Relaxed surfaces of WO3 (P4/nmm)

Miller indices refer to the conventional cell with roughly a = 5.3 Å, c = 3.9 Å. A slab's termination, or an adsorbate's site, needn't be the most stable one. Unless it was free, the lattice is the bulk crystal's, which may come from another functional.

A (001) slab with O added as an adsorbate (13 O and 4 W atoms), relaxed in RPBE with the first 9 atoms held:
17
Lattice="5.3481 0 0 0 5.3481 0 0 0 23.0247" pbc="T T F"
O 4.011 4.011 6.013
W 4.011 4.011 7.714
O 0.017 0.017 8.06
O 2.657 0.017 8.06
O 0.017 2.657 8.06
O 2.657 2.657 8.06
W 1.337 1.337 8.504
O 1.337 1.337 10.234
O 4.011 4.011 10.291
W 4.011 4.01 12.015
O 5.296 2.727 12.438
O 2.731 5.299 12.436
O 0.039 0.035 12.463
O 2.639 2.642 12.46
W 1.338 1.337 12.878
O 1.862 0.817 14.635
O 0.82 1.857 14.636

A (001) slab with O added as an adsorbate (13 O and 4 W atoms), relaxed in RPBE with the first 9 atoms held:
17
Lattice="5.3481 0 0 0 5.3481 0 0 0 23.0247" pbc="T T F"
O 4.011 4.011 6.013
W 4.011 4.011 7.714
O 0.017 0.017 8.06
O 2.657 0.017 8.06
O 0.017 2.657 8.06
O 2.657 2.657 8.06
W 1.337 1.337 8.504
O 1.337 1.337 10.234
O 4.011 4.011 10.291
W 3.796 4.003 12.035
O 2.743 2.52 12.217
O 5.067 0.336 12.295
O 2.443 5.198 12.414
O 0.301 3.099 12.469
W 1.206 1.276 12.713
O 4.804 3.429 13.661
O 1.242 1.288 14.414

A (001) slab with CO added as an adsorbate (1 C, 13 O and 4 W atoms), relaxed in RPBE with the first 9 atoms held:
18
Lattice="5.3481 0 0 0 5.3481 0 0 0 23.0247" pbc="T T F"
O 4.011 4.011 6.013
W 4.011 4.011 7.714
O 0.017 0.017 8.06
O 2.657 0.017 8.06
O 0.017 2.657 8.06
O 2.657 2.657 8.06
W 1.337 1.337 8.504
O 1.337 1.337 10.234
O 4.011 4.011 10.291
W 3.967 4.004 12.022
O 2.738 0.012 12.402
O 0.045 2.712 12.444
O 2.735 2.667 12.394
O 0.039 5.328 12.453
W 1.289 1.331 12.77
O 1.349 1.34 14.482
C 4.008 4.009 14.963
O 4.031 4.017 16.099

A (001) slab with CO added as an adsorbate (1 C, 13 O and 4 W atoms), relaxed in RPBE with the first 9 atoms held:
18
Lattice="5.3481 0 0 0 5.3481 0 0 0 23.0247" pbc="T T F"
O 4.011 4.011 6.013
W 4.011 4.011 7.714
O 0.017 0.017 8.06
O 2.657 0.017 8.06
O 0.017 2.657 8.06
O 2.657 2.657 8.06
W 1.337 1.337 8.504
O 1.337 1.337 10.234
O 4.011 4.011 10.291
W 4.013 4.046 12.021
O 2.669 5.271 12.44
O 5.347 5.271 12.438
O 2.704 2.634 12.494
O 5.309 2.628 12.487
W 1.339 1.38 12.814
O 1.335 1.318 14.517
O 4.012 3.971 15.688
C 4.007 3.949 16.828

A (001) slab (12 O and 4 W atoms), relaxed in RPBE with the first 9 atoms held:
16
Lattice="5.3481 0 0 0 5.3481 0 0 0 23.0247" pbc="T T F"
O 4.011 4.011 6.013
W 4.011 4.011 7.714
O 0.017 0.017 8.06
O 2.657 0.017 8.06
O 0.017 2.657 8.06
O 2.657 2.657 8.06
W 1.337 1.337 8.504
O 1.337 1.337 10.234
O 4.011 4.011 10.291
W 3.974 4.015 12.021
O 2.75 0.002 12.442
O 2.752 2.674 12.445
O 0.041 2.71 12.498
O 0.041 5.313 12.496
W 1.292 1.341 12.82
O 1.353 1.339 14.521

A (001) slab with N added as an adsorbate (1 N, 12 O and 4 W atoms, net moment 1 μB), relaxed in RPBE with the first 9 atoms held:
17
Lattice="5.3481 0 0 0 5.3481 0 0 0 23.0247" pbc="T T F"
O 4.011 4.011 6.013
W 4.011 4.011 7.714
O 0.017 0.017 8.06
O 2.657 0.017 8.06
O 0.017 2.657 8.06
O 2.657 2.657 8.06
W 1.337 1.337 8.504
O 1.337 1.337 10.234
O 4.011 4.011 10.291
W 4.133 3.682 12.021
O 5.318 0.082 12.25
O 3.029 2.243 12.299
O 0.391 2.835 12.334
O 2.547 4.957 12.593
W 1.306 1.209 12.706
N 3.392 4.65 13.664
O 1.263 1.254 14.407

A (001) slab with N added as an adsorbate (1 N, 12 O and 4 W atoms, net moment 0.8 μB), relaxed in RPBE with the first 9 atoms held:
17
Lattice="5.3481 0 0 0 5.3481 0 0 0 23.0247" pbc="T T F"
O 4.011 4.011 6.013
W 4.011 4.011 7.714
O 0.017 0.017 8.06
O 2.657 0.017 8.06
O 0.017 2.657 8.06
O 2.657 2.657 8.06
W 1.337 1.337 8.504
O 1.337 1.337 10.234
O 4.011 4.011 10.291
W 3.995 3.996 12.01
O 2.701 2.704 12.404
O 2.625 0.001 12.471
O 5.346 2.619 12.473
O 5.27 5.263 12.453
W 1.324 1.325 12.772
O 0.853 0.85 14.668
N 1.778 1.777 14.655
